Relaxed point defects in Zn2MgO3 (Cmc21)

Each is one defect in a periodic cell, named by the atoms that it adds and removes. Nearby atoms may have rearranged, and its site needn't be the most stable one. Unless it was free, the lattice is the bulk crystal's, which may come from another functional.

One interstitial O atom (Mg12O37Zn24, charge -2), relaxed in r2SCAN:
73
Lattice="-9.732 0 0 -4.866 8.4288 0 0 0 -10.3637" pbc="T T T"
Zn -8.17 0.88 -10.298
Zn -1.552 0.873 -10.293
Zn -6.486 3.787 -10.34
Zn -3.244 3.785 -10.34
Mg -4.868 6.77 -10.228
O -9.724 2.058 -9.959
O -12.731 7.399 -10.016
O -6.737 7.39 -10.038
O -6.475 1.892 -9.78
O -3.25 1.889 -9.777
O -11.324 4.668 -9.771
O -8.14 4.668 -9.772
O -4.864 4.772 -9.757
O -9.731 7.517 -9.76
O -4.877 8.309 -8.796
Mg -9.734 1.665 -7.924
Zn -13.075 7.518 -7.858
Zn -6.402 7.516 -7.861
Zn -6.494 1.87 -7.795
Zn -3.243 1.869 -7.793
Zn -11.341 4.664 -7.784
Zn -8.129 4.665 -7.786
Mg -4.866 4.681 -7.79
Mg -9.733 7.479 -7.806
O -4.87 0.918 -7.19
O -9.734 3.637 -7.235
O -3.265 3.75 -7.19
O -6.471 3.75 -7.191
O -11.384 6.571 -7.222
O -8.083 6.571 -7.222
O -8.035 1.002 -7.046
O -1.702 1.004 -7.041
O -4.869 6.402 -6.989
Mg -9.732 3.689 -5.274
Mg -4.866 0.97 -5.235
Zn -6.449 3.751 -5.213
Zn -3.278 3.751 -5.213
Zn -11.395 6.579 -5.244
Zn -8.063 6.58 -5.242
Zn -8.104 0.945 -5.115
Zn -1.625 0.946 -5.112
Mg -4.866 6.557 -5.094
O -11.338 4.667 -4.688
O -8.123 4.666 -4.691
O -9.73 7.524 -4.682
O -9.73 1.894 -4.495
O -6.445 1.893 -4.542
O -3.287 1.893 -4.542
O -4.863 4.683 -4.479
O -12.974 7.489 -4.508
O -6.487 7.491 -4.505
Zn -11.368 4.654 -2.71
Zn -8.102 4.653 -2.716
Mg -9.735 7.512 -2.727
Zn -6.487 1.883 -2.559
Zn -3.25 1.883 -2.559
Mg -9.732 1.875 -2.523
Mg -4.867 4.717 -2.514
Zn -12.962 7.489 -2.496
Zn -6.508 7.494 -2.49
O -9.735 3.778 -2.068
O -11.283 6.52 -2.13
O -8.187 6.518 -2.141
O -4.869 0.9 -1.982
O -8.104 0.956 -1.986
O -1.63 0.961 -1.985
O -6.492 3.773 -1.979
O -3.245 3.771 -1.978
O -4.868 6.573 -1.916
Zn -8.265 6.47 -0.153
Mg -9.733 3.839 -0.11
Zn -11.207 6.474 -0.141
Mg -4.863 0.935 -0.008

One interstitial Mg atom (Mg13O36Zn24, charge +2), loosely relaxed in r2SCAN:
73
Lattice="-9.732 0 0 -4.866 8.4288 0 0 0 -10.3637" pbc="T T T"
Mg -4.833 0.967 -10.354
Zn -8.124 0.95 -10.347
Zn -11.349 6.532 -10.341
O -6.479 1.878 -9.761
O -8.105 4.694 -9.765
O -12.99 7.484 -9.763
O -6.478 7.489 -9.76
O -3.173 1.92 -9.674
O -11.338 4.559 -9.687
O -4.872 4.708 -9.746
O -9.731 7.513 -9.75
O -9.822 1.956 -9.641
Mg -1.669 2.808 -8.69
Zn -6.492 1.885 -7.79
Zn -8.11 4.686 -7.797
Mg -4.851 4.672 -7.784
Zn -12.996 7.477 -7.791
Mg -9.729 7.485 -7.791
Zn -6.497 7.504 -7.785
Mg -9.512 1.748 -7.599
Zn -3.478 1.727 -7.554
Zn -11.337 4.939 -7.583
O -1.615 1.076 -7.296
O -9.835 3.671 -7.266
O -3.149 3.689 -7.292
O -6.482 3.746 -7.193
O -4.875 6.548 -7.178
O -8.126 6.565 -7.189
O -7.981 0.854 -7.073
O -11.343 6.701 -7.075
O -4.997 0.84 -7.048
Zn -1.626 0.948 -5.224
Zn -6.492 3.738 -5.201
Zn -3.244 3.747 -5.209
Mg -9.733 3.757 -5.24
Zn -8.121 6.572 -5.193
Mg -4.863 6.573 -5.206
Zn -8.045 0.901 -5.087
Mg -4.922 0.91 -5.083
Zn -11.355 6.606 -5.074
O -9.717 1.884 -4.683
O -3.265 1.864 -4.655
O -11.345 4.679 -4.654
O -8.127 4.681 -4.648
O -4.855 4.696 -4.644
O -6.48 7.514 -4.645
O -6.482 1.9 -4.502
O -13.005 7.472 -4.507
O -9.719 7.491 -4.495
Mg -9.723 1.864 -2.7
Zn -3.251 1.855 -2.656
Zn -11.349 4.677 -2.659
Zn -8.093 4.693 -2.665
Mg -4.88 4.684 -2.672
Zn -6.488 7.465 -2.659
Zn -6.497 1.876 -2.522
Zn -12.985 7.479 -2.525
Mg -9.73 7.477 -2.536
O -1.603 0.942 -2.06
O -9.726 3.72 -2.063
O -3.259 3.743 -2.065
O -4.844 0.931 -1.952
O -8.157 0.952 -1.95
O -6.479 3.771 -2.001
O -8.101 6.549 -1.997
O -4.888 6.523 -1.989
O -11.347 6.518 -1.947
Zn -1.608 0.834 -0.137
Mg -9.642 3.795 -0.132
Zn -3.35 3.817 -0.145
Zn -6.485 3.765 -0.028
Zn -8.102 6.561 -0.023
Mg -4.881 6.555 -0.027

O in place of one Mg atom (Mg11O37Zn24, charge +2), relaxed in r2SCAN:
72
Lattice="-9.732 0 0 -4.866 8.4288 0 0 0 -10.3637" pbc="T T T"
Zn -8.08 0.914 -10.338
Mg -9.738 3.78 -10.323
O -9.763 1.835 -9.841
O -3.262 1.865 -9.781
O -12.995 7.474 -9.75
O -6.491 7.485 -9.776
O -6.48 1.868 -9.742
O -11.364 4.681 -9.743
O -8.112 4.685 -9.739
O -4.867 4.697 -9.733
O -9.736 7.504 -9.749
Zn -3.462 2.012 -7.879
Zn -6.486 7.228 -7.877
O -9.892 1.822 -7.822
Zn -6.533 1.886 -7.777
Zn -8.111 4.648 -7.774
Zn -11.389 4.702 -7.781
Mg -4.872 4.673 -7.769
Zn -12.982 7.469 -7.787
Mg -9.75 7.478 -7.788
O -1.201 1.228 -7.426
O -4.865 0.92 -7.168
O -6.484 3.746 -7.16
O -8.125 6.561 -7.161
O -8.055 0.859 -7.105
O -9.765 3.835 -7.144
O -3.258 3.753 -7.143
O -4.871 6.537 -7.143
O -11.363 6.559 -7.148
Zn -8.132 0.932 -5.157
Mg -4.892 0.937 -5.189
Mg -9.737 3.734 -5.162
Zn -6.497 3.746 -5.166
Zn -11.372 6.548 -5.154
Zn -8.143 6.544 -5.155
Mg -4.873 6.555 -5.172
Zn -3.249 3.776 -5.146
Zn -1.614 0.959 -4.851
O -6.505 1.865 -4.579
O -3.264 1.871 -4.604
O -11.341 4.671 -4.564
O -8.131 4.673 -4.577
O -4.879 4.698 -4.569
O -13.001 7.491 -4.567
O -9.747 7.51 -4.581
O -6.494 7.497 -4.609
O -9.717 1.889 -4.511
Zn -6.503 1.871 -2.59
Zn -3.286 1.881 -2.577
Zn -11.349 4.674 -2.577
Zn -8.12 4.659 -2.586
Mg -4.881 4.67 -2.604
Zn -6.495 7.45 -2.582
Zn -12.979 7.476 -2.584
Mg -9.749 7.478 -2.614
Mg -9.713 1.877 -2.528
O -4.883 0.912 -1.995
O -1.63 0.929 -2.018
O -6.488 3.74 -1.982
O -3.263 3.747 -2
O -8.133 6.548 -2.01
O -4.876 6.532 -1.99
O -11.354 6.552 -1.986
O -8.117 0.924 -1.945
O -9.737 3.728 -1.926
Mg -4.891 0.924 -0.035
Zn -1.663 0.915 -0.041
Zn -6.486 3.749 -0.003
Zn -3.25 3.78 -0.034
Zn -8.146 6.542 -0.04
Mg -4.861 6.547 -0.033
Zn -11.356 6.556 -0.01

O in place of one Mg atom (Mg11O37Zn24, charge -2), loosely relaxed in r2SCAN:
72
Lattice="-9.732 0 0 -4.866 8.4288 0 0 0 -10.3637" pbc="T T T"
Mg -4.858 0.894 -10.354
Zn -8.066 0.89 -10.345
Zn -1.637 0.915 -10.336
Mg -9.723 3.733 -10.332
O -6.451 1.847 -9.768
O -3.265 1.85 -9.764
O -11.352 4.652 -9.765
O -8.075 4.656 -9.81
O -4.859 4.68 -9.798
O -12.973 7.442 -9.771
O -9.719 7.455 -9.76
O -6.464 7.455 -9.776
Zn -7.897 4.789 -7.867
Zn -6.546 1.825 -7.764
Zn -3.215 1.834 -7.754
Zn -11.472 4.644 -7.786
Mg -4.874 4.669 -7.835
Mg -9.737 7.417 -7.78
Zn -13.019 7.554 -7.765
Zn -6.41 7.584 -7.774
O -4.89 0.871 -7.218
O -6.437 3.725 -7.191
O -3.356 3.718 -7.177
O -4.868 6.496 -7.189
O -11.412 6.553 -7.212
O -8.043 6.628 -7.202
O -8.039 0.883 -7.084
O -1.757 0.868 -7.052
O -10.214 3.151 -7.121
O -9.562 4.551 -6.967
Mg -4.85 0.889 -5.264
Zn -8.171 0.939 -5.175
Zn -1.542 0.957 -5.163
Mg -9.739 3.635 -5.203
Zn -6.472 3.707 -5.204
Zn -3.242 3.698 -5.209
Zn -11.35 6.498 -5.242
Zn -8.088 6.493 -5.234
Mg -4.861 6.534 -5.227
O -6.441 1.833 -4.606
O -3.277 1.838 -4.578
O -11.356 4.63 -4.581
O -8.095 4.618 -4.566
O -4.859 4.68 -4.582
O -12.977 7.43 -4.594
O -6.465 7.434 -4.584
O -9.722 7.458 -4.604
O -9.714 1.849 -4.343
Zn -6.462 1.818 -2.64
Zn -3.261 1.824 -2.616
Zn -11.352 4.645 -2.613
Zn -8.108 4.644 -2.606
Mg -4.859 4.654 -2.628
Zn -12.967 7.449 -2.631
Mg -9.728 7.448 -2.635
Zn -6.483 7.457 -2.626
Mg -9.72 1.838 -2.297
O -8.022 0.856 -2.014
O -4.864 0.862 -1.96
O -1.692 0.865 -2.006
O -6.456 3.707 -2.022
O -3.263 3.716 -2.008
O -9.733 3.8 -1.959
O -11.335 6.525 -1.998
O -8.118 6.529 -2.008
O -4.86 6.501 -1.986
Zn -6.463 3.692 -0.05
O -9.71 1.838 -0.016
Zn -3.23 3.709 -0.028
Zn -11.349 6.524 -0.014
Zn -8.088 6.547 -0.034
Mg -4.856 6.55 -0.028

O in place of one Mg atom (Mg11O37Zn24, charge -4), loosely relaxed in r2SCAN:
72
Lattice="-9.732 0 0 -4.866 8.4288 0 0 0 -10.3637" pbc="T T T"
O -9.672 1.878 -10.294
Zn -3.281 3.732 -10.272
Zn -11.335 6.514 -10.337
Mg -4.813 0.829 -10.051
O -8.05 4.606 -9.86
O -6.44 1.87 -9.789
O -4.932 4.742 -9.841
O -12.956 7.486 -9.796
O -6.432 7.524 -9.789
O -3.181 1.858 -9.669
O -11.363 4.64 -9.742
O -9.663 7.322 -9.721
Zn -8.061 4.548 -7.86
Mg -5.086 4.806 -7.875
Zn -6.581 1.769 -7.756
Zn -13.037 7.671 -7.772
Zn -6.479 7.663 -7.772
Zn -2.977 1.986 -7.659
Zn -11.488 4.567 -7.675
Mg -9.688 7.086 -7.717
O -5.029 0.702 -7.446
O -3.572 3.864 -7.329
O -7.842 6.407 -7.324
O -6.493 3.657 -7.197
O -11.549 6.617 -7.193
O -4.899 6.634 -7.22
O -8.24 1.036 -7.116
O -9.711 4.81 -7.058
O -2.594 0.401 -6.642
O -11.208 2.752 -6.469
Mg -4.566 0.809 -5.504
Mg -9.822 3.699 -5.417
Zn -7.941 6.504 -5.357
Zn -3.08 3.667 -5.341
Zn -11.286 6.557 -5.255
Mg -4.777 6.556 -5.259
Zn -8.082 0.993 -5.18
Zn -1.504 1.136 -5.203
Zn -6.382 3.663 -5.209
O -6.278 1.75 -4.673
O -8.055 4.591 -4.669
O -4.779 4.691 -4.631
O -9.601 7.443 -4.63
O -6.358 7.434 -4.569
O -12.924 7.493 -4.593
O -11.331 4.754 -4.506
O -9.598 1.921 -4.359
O -3.32 1.907 -4.439
Zn -6.324 1.766 -2.693
Zn -8.091 4.638 -2.728
Mg -4.794 4.66 -2.679
Zn -6.434 7.477 -2.659
Zn -11.349 4.669 -2.59
Zn -12.91 7.474 -2.641
Mg -9.653 7.468 -2.64
Zn -3.279 1.846 -2.532
Mg -9.663 1.884 -2.386
O -6.414 3.695 -2.121
O -7.972 0.904 -2.042
O -1.622 0.901 -2.025
O -9.699 3.822 -1.968
O -8.046 6.509 -2.016
O -4.8 6.513 -1.999
O -11.282 6.566 -1.971
O -3.243 3.746 -1.903
O -4.813 0.83 -1.787
Zn -6.456 3.672 -0.146
Zn -8.024 0.927 -0.031
Zn -1.604 0.964 -0.03
Mg -9.732 3.774 -0.002
Zn -8.022 6.502 -0.025
Mg -4.835 6.599 -0.05

O in place of one Mg atom (Mg11O37Zn24, charge +1, atomic moments summing to 2.7 μB), loosely relaxed in r2SCAN:
72
Lattice="-9.732 0 0 -4.866 8.4288 0 0 0 -10.3637" pbc="T T T"
Zn -8.077 0.917 -10.341
Mg -9.733 3.775 -10.338
O -9.74 1.849 -10.046
O -3.253 1.866 -9.787
O -9.734 7.506 -9.751
O -6.488 7.485 -9.783
O -6.466 1.866 -9.742
O -11.36 4.684 -9.749
O -8.106 4.684 -9.748
O -4.863 4.703 -9.747
O -12.989 7.47 -9.749
Zn -3.387 1.972 -7.861
Zn -6.493 7.33 -7.855
Zn -6.487 1.901 -7.775
Zn -11.371 4.685 -7.781
Zn -8.116 4.658 -7.776
Mg -4.869 4.683 -7.787
Zn -12.991 7.474 -7.793
Mg -9.747 7.479 -7.789
O -10.215 1.574 -7.666
O -4.847 0.919 -7.169
O -1.583 0.986 -7.181
O -6.474 3.758 -7.166
O -3.26 3.76 -7.161
O -4.872 6.548 -7.161
O -11.378 6.571 -7.156
O -8.118 6.581 -7.166
O -7.925 0.81 -7.056
O -9.752 3.928 -7.1
Mg -4.876 0.942 -5.195
Mg -9.73 3.748 -5.168
Zn -6.489 3.756 -5.172
Zn -3.246 3.778 -5.162
Zn -8.134 6.543 -5.167
Zn -11.37 6.554 -5.162
Mg -4.868 6.568 -5.188
Zn -8.117 0.955 -5.121
Zn -1.597 0.962 -4.916
O -6.471 1.882 -4.571
O -3.257 1.881 -4.606
O -11.347 4.682 -4.567
O -8.114 4.678 -4.569
O -4.869 4.713 -4.576
O -12.996 7.494 -4.567
O -9.743 7.512 -4.584
O -6.486 7.494 -4.606
O -9.704 1.902 -4.494
Zn -6.485 1.877 -2.588
Zn -3.278 1.89 -2.591
Zn -11.35 4.685 -2.586
Zn -8.109 4.666 -2.586
Mg -4.872 4.677 -2.61
Zn -12.977 7.484 -2.584
Mg -9.736 7.484 -2.616
Zn -6.493 7.457 -2.593
Mg -9.716 1.881 -2.495
O -1.645 0.925 -2.054
O -8.093 0.925 -1.973
O -4.87 0.913 -1.99
O -6.473 3.749 -1.982
O -9.735 3.759 -1.954
O -3.259 3.756 -2.004
O -4.871 6.535 -1.99
O -11.344 6.563 -1.99
O -8.127 6.553 -2.006
Zn -1.65 0.918 -0.056
Mg -4.877 0.928 -0.031
Zn -6.485 3.746 -0.004
Zn -3.243 3.772 -0.033
Zn -8.136 6.54 -0.033
Zn -11.351 6.556 -0.014
Mg -4.864 6.556 -0.033

O in place of one Mg atom (Mg11O37Zn24, charge -1, atomic moments summing to 0.9 μB), loosely relaxed in r2SCAN:
72
Lattice="-9.732 0 0 -4.866 8.4288 0 0 0 -10.3637" pbc="T T T"
Zn -8.083 0.914 -10.329
Zn -1.647 0.917 -10.337
O -6.464 1.869 -9.754
O -3.265 1.87 -9.754
O -11.357 4.673 -9.8
O -8.11 4.671 -9.796
O -4.866 4.685 -9.781
O -12.977 7.455 -9.75
O -9.727 7.492 -9.77
O -6.48 7.462 -9.749
Zn -11.508 4.778 -7.864
Zn -7.972 4.77 -7.855
Zn -6.538 1.849 -7.762
Zn -3.2 1.862 -7.765
Mg -4.872 4.66 -7.82
Zn -13.016 7.545 -7.762
Mg -9.727 7.512 -7.801
Zn -6.437 7.559 -7.761
O -4.862 0.936 -7.191
O -6.472 3.749 -7.193
O -3.268 3.756 -7.193
O -4.867 6.502 -7.183
O -11.342 6.583 -7.2
O -8.105 6.587 -7.203
O -9.683 2.683 -7.112
O -9.749 4.143 -7.121
O -7.984 0.856 -7.033
O -1.736 0.881 -7.035
Mg -4.865 0.924 -5.23
Zn -6.475 3.713 -5.202
Zn -3.245 3.717 -5.202
Zn -11.339 6.527 -5.216
Zn -8.11 6.525 -5.216
Mg -4.862 6.534 -5.218
Zn -8.164 0.929 -5.114
Zn -1.565 0.931 -5.109
Mg -9.729 3.59 -5.143
O -6.459 1.856 -4.579
O -3.27 1.857 -4.582
O -11.331 4.631 -4.636
O -8.125 4.629 -4.638
O -4.862 4.677 -4.589
O -12.978 7.418 -4.582
O -6.476 7.422 -4.585
O -9.723 7.489 -4.592
O -9.73 1.812 -4.313
Zn -11.357 4.657 -2.652
Zn -8.109 4.655 -2.652
Zn -6.481 1.835 -2.608
Zn -3.257 1.837 -2.611
Mg -4.866 4.659 -2.626
Zn -12.977 7.452 -2.612
Mg -9.729 7.47 -2.624
Zn -6.486 7.452 -2.613
Mg -9.73 1.826 -2.273
O -8.028 0.853 -1.991
O -4.867 0.889 -1.968
O -1.706 0.856 -1.997
O -6.476 3.731 -2.019
O -3.259 3.731 -2.02
O -9.734 3.803 -2.02
O -11.334 6.526 -2.017
O -8.126 6.523 -2.015
O -4.867 6.503 -1.976
Mg -4.865 0.933 -0.006
O -9.73 1.865 -0.025
Zn -6.484 3.721 -0.042
Zn -3.25 3.723 -0.044
Mg -9.733 3.763 -0.042
Zn -11.352 6.563 -0.044
Zn -8.102 6.561 -0.04
Mg -4.865 6.558 -0.015

O in place of one Mg atom (Mg11O37Zn24, charge -3, atomic moments summing to 0.9 μB), relaxed in r2SCAN:
72
Lattice="-9.732 0 0 -4.866 8.4288 0 0 0 -10.3637" pbc="T T T"
Zn -11.287 6.593 -10.358
Zn -8.043 0.92 -10.35
Zn -1.627 0.919 -10.332
Mg -4.811 0.968 -10.273
O -9.701 1.861 -10.326
Zn -3.227 3.771 -10.324
O -8.074 4.647 -9.87
O -6.451 1.898 -9.787
O -11.327 4.716 -9.793
O -4.892 4.731 -9.841
O -12.946 7.471 -9.772
O -6.441 7.461 -9.776
O -3.19 1.904 -9.691
O -9.653 7.515 -9.745
Zn -8.09 4.538 -7.888
Mg -4.982 4.74 -7.881
Zn -6.613 1.844 -7.767
Zn -11.405 4.735 -7.774
Zn -6.511 7.436 -7.784
Mg -9.604 7.534 -7.753
Zn -12.976 7.576 -7.762
Zn -3.067 1.969 -7.653
O -4.962 0.999 -7.275
O -3.391 3.928 -7.324
O -8.111 6.358 -7.271
O -6.474 3.732 -7.201
O -4.867 6.563 -7.208
O -11.313 6.665 -7.217
O -8.159 0.939 -7.112
O -9.737 4.105 -7.15
O -2.498 0.34 -6.785
O -11.173 2.575 -6.404
Mg -4.731 0.931 -5.331
Mg -9.805 3.565 -5.277
Zn -3.067 3.682 -5.34
Zn -8.023 6.506 -5.306
Zn -8.112 0.952 -5.18
Zn -1.532 0.967 -5.197
Zn -6.433 3.713 -5.214
Mg -4.794 6.521 -5.243
Zn -11.258 6.553 -5.247
O -6.377 1.819 -4.627
O -8.113 4.597 -4.646
O -4.785 4.659 -4.631
O -12.918 7.443 -4.62
O -6.395 7.398 -4.573
O -9.632 7.51 -4.618
O -3.273 1.897 -4.483
O -11.293 4.734 -4.545
O -9.637 1.796 -4.3
Zn -6.408 1.821 -2.663
Zn -8.105 4.651 -2.692
Mg -4.798 4.658 -2.677
Zn -12.909 7.472 -2.66
Zn -3.225 1.878 -2.563
Zn -11.321 4.699 -2.606
Mg -9.661 7.508 -2.646
Zn -6.444 7.461 -2.641
Mg -9.686 1.836 -2.31
O -6.428 3.733 -2.091
O -7.979 0.873 -2.001
O -1.659 0.863 -1.98
O -9.708 3.798 -1.984
O -8.081 6.527 -2.018
O -4.8 6.514 -2.015
O -11.268 6.588 -1.985
O -4.822 0.902 -1.892
O -3.218 3.766 -1.949
Zn -6.462 3.724 -0.12
Mg -4.821 6.587 -0.061
Mg -9.732 3.762 -0.01
Zn -8.075 6.537 -0.035

O in place of one Zn atom (Mg12O37Zn23, charge +2), loosely relaxed in r2SCAN:
72
Lattice="-9.732 0 0 -4.866 8.4288 0 0 0 -10.3637" pbc="T T T"
Zn -1.682 0.983 -10.339
O -7.853 0.718 -10.171
O -3.364 1.901 -9.757
O -11.361 4.727 -9.76
O -4.817 4.806 -9.769
O -6.451 7.524 -9.755
O -6.732 1.353 -9.707
O -9.951 1.991 -9.675
O -8.106 4.676 -9.749
O -9.655 7.473 -9.741
O -12.773 7.722 -9.718
Mg -9.778 1.872 -7.755
Zn -3.267 1.887 -7.771
Zn -11.345 4.657 -7.77
Zn -8.121 4.674 -7.757
Mg -4.848 4.69 -7.798
Mg -9.698 7.467 -7.772
Zn -6.503 7.513 -7.768
Zn -6.552 1.832 -7.574
Zn -12.947 7.52 -7.584
O -4.894 0.912 -7.186
O -6.464 3.729 -7.228
O -3.254 3.757 -7.179
O -8.091 6.541 -7.158
O -11.328 6.551 -7.194
O -4.853 6.561 -7.204
O -1.661 0.943 -7.138
O -8.182 0.952 -7.078
O -9.726 3.736 -7.137
Mg -4.844 0.935 -5.206
Zn -1.627 0.943 -5.16
Mg -9.725 3.75 -5.173
Zn -6.466 3.77 -5.208
Zn -3.235 3.751 -5.195
Zn -11.316 6.536 -5.199
Zn -8.08 6.545 -5.174
Mg -4.871 6.569 -5.218
Zn -8.132 0.965 -5.06
O -6.451 1.895 -4.611
O -3.253 1.88 -4.576
O -11.342 4.678 -4.578
O -8.094 4.665 -4.582
O -4.858 4.713 -4.6
O -12.962 7.463 -4.641
O -9.707 7.5 -4.601
O -6.464 7.495 -4.569
O -9.763 1.899 -4.517
Zn -12.944 7.481 -2.66
Zn -6.469 1.873 -2.613
Zn -3.251 1.88 -2.6
Zn -11.349 4.665 -2.602
Zn -8.11 4.66 -2.609
Mg -4.836 4.704 -2.633
Mg -9.7 7.472 -2.646
Zn -6.461 7.504 -2.59
Mg -9.769 1.875 -2.529
O -8.095 0.928 -2.249
O -4.873 0.906 -1.997
O -1.656 0.934 -1.955
O -6.442 3.748 -1.984
O -9.726 3.751 -1.965
O -3.251 3.753 -1.998
O -8.09 6.541 -1.998
O -11.328 6.562 -2.003
O -4.821 6.564 -1.971
Mg -4.842 0.848 -0.06
Zn -6.453 4.076 -0.1
Zn -11.191 6.524 -0.065
Mg -9.734 3.768 -0.004
Zn -3.227 3.764 -0.029
Zn -8.042 6.565 -0.023
Mg -4.811 6.699 -0.024

O in place of one Zn atom (Mg12O37Zn23, charge -2), loosely relaxed in r2SCAN:
72
Lattice="-9.732 0 0 -4.866 8.4288 0 0 0 -10.3637" pbc="T T T"
Mg -9.65 3.738 -10.355
Zn -6.5 3.721 -10.339
Zn -3.198 3.744 -10.343
O -3.337 1.848 -9.799
O -11.291 4.714 -9.817
O -4.837 4.706 -9.798
O -8.086 4.762 -9.769
O -9.7 7.52 -9.777
O -6.46 7.451 -9.771
O -8.912 1.988 -9.684
O -6.334 1.974 -9.674
O -12.964 7.335 -9.689
O -10.467 2.126 -9.59
Mg -9.634 1.82 -7.805
Zn -6.535 1.817 -7.801
Zn -3.212 1.822 -7.826
Zn -11.303 4.649 -7.847
Zn -8.08 4.647 -7.798
Mg -4.836 4.646 -7.843
Zn -12.944 7.52 -7.801
Mg -9.712 7.476 -7.816
Zn -6.445 7.457 -7.779
O -4.829 0.886 -7.16
O -1.576 0.899 -7.169
O -9.694 3.711 -7.159
O -3.215 3.72 -7.209
O -6.449 3.752 -7.168
O -11.292 6.519 -7.184
O -8.102 6.545 -7.19
O -4.85 6.49 -7.164
O -8.087 0.894 -6.998
Mg -4.841 0.928 -5.218
Zn -1.589 0.921 -5.209
Mg -9.707 3.736 -5.21
Zn -6.451 3.734 -5.205
Zn -3.21 3.731 -5.222
Zn -11.324 6.535 -5.22
Zn -8.084 6.538 -5.215
Mg -4.829 6.521 -5.218
Zn -8.078 0.917 -4.979
O -9.767 1.91 -4.567
O -6.391 1.893 -4.587
O -3.229 1.852 -4.6
O -11.315 4.655 -4.585
O -8.097 4.667 -4.582
O -4.823 4.674 -4.56
O -12.954 7.393 -4.6
O -9.696 7.494 -4.583
O -6.444 7.456 -4.614
Mg -9.711 1.846 -2.583
Zn -6.474 1.875 -2.558
Zn -3.243 1.862 -2.62
Zn -11.319 4.652 -2.589
Zn -8.096 4.652 -2.592
Mg -4.833 4.655 -2.589
Zn -6.446 7.444 -2.639
Zn -12.938 7.454 -2.574
Mg -9.717 7.478 -2.622
O -8.087 0.905 -2.427
O -4.838 0.898 -1.997
O -1.614 0.897 -2.045
O -9.706 3.707 -1.969
O -3.221 3.724 -1.996
O -6.456 3.763 -1.993
O -11.295 6.525 -2.009
O -4.848 6.512 -1.99
O -8.099 6.553 -2.03
Zn -1.809 0.813 -0.099
Mg -4.955 0.942 -0.028
Zn -11.369 6.606 -0.002
Zn -8.107 6.581 -0.038
Mg -4.814 6.577 -0.015

O in place of one Zn atom (Mg12O37Zn23, charge -4), loosely relaxed in r2SCAN:
72
Lattice="-9.732 0 0 -4.866 8.4288 0 0 0 -10.3637" pbc="T T T"
Mg -9.512 3.616 -10.322
Zn -6.611 3.657 -10.321
Zn -3.212 3.714 -10.315
Zn -11.333 6.493 -10.342
O -9.954 1.791 -9.932
O -3.27 1.818 -9.804
O -6.205 1.902 -9.785
O -11.23 4.584 -9.765
O -4.874 4.659 -9.788
O -6.504 7.41 -9.76
O -9.698 7.471 -9.776
O -12.964 7.208 -9.731
O -8.249 3.273 -8.767
Mg -9.588 1.98 -7.999
Zn -6.716 2.022 -7.954
Zn -12.973 7.539 -7.866
Zn -3.26 1.823 -7.836
Zn -11.307 4.62 -7.785
Mg -4.877 4.649 -7.832
Mg -9.738 7.479 -7.816
Zn -6.484 7.472 -7.785
Zn -8.166 4.585 -7.464
O -1.564 0.946 -7.256
O -4.87 0.897 -7.215
O -3.265 3.724 -7.218
O -11.337 6.525 -7.207
O -8.139 6.514 -7.161
O -4.865 6.507 -7.198
O -8.149 0.887 -7.076
O -6.352 3.789 -6.942
O -9.929 3.68 -6.824
Mg -4.896 0.951 -5.291
Zn -1.561 0.969 -5.293
Mg -4.841 6.515 -5.257
Zn -3.229 3.735 -5.245
Zn -11.379 6.501 -5.248
Zn -8.131 0.913 -5.09
Zn -8.122 6.524 -5.142
Zn -6.46 3.718 -5.012
Mg -9.766 3.688 -4.913
O -3.254 1.842 -4.659
O -9.772 7.51 -4.678
O -6.446 7.476 -4.719
O -6.457 1.815 -4.562
O -12.985 7.404 -4.599
O -11.404 4.682 -4.503
O -8.121 4.675 -4.486
O -4.793 4.705 -4.532
O -9.768 1.803 -4.436
Zn -3.243 1.834 -2.663
Mg -9.796 7.495 -2.726
Zn -6.423 7.461 -2.736
Mg -4.818 4.633 -2.578
Zn -12.955 7.417 -2.569
Zn -6.509 1.797 -2.512
Zn -11.35 4.623 -2.516
Mg -9.716 1.739 -2.401
Zn -8.083 4.687 -2.393
O -8.128 6.716 -2.264
O -8.084 0.824 -2.221
O -1.678 0.849 -2.067
O -9.775 3.631 -2.076
O -6.385 3.666 -2.128
O -4.827 0.866 -2.042
O -3.243 3.682 -1.963
O -11.302 6.505 -1.991
O -4.879 6.49 -1.998
O -8.058 4.849 -0.371
Zn -8.111 6.695 -0.223
Zn -1.697 0.84 -0.061
Mg -4.843 0.879 -0.08
Mg -4.872 6.532 -0.018
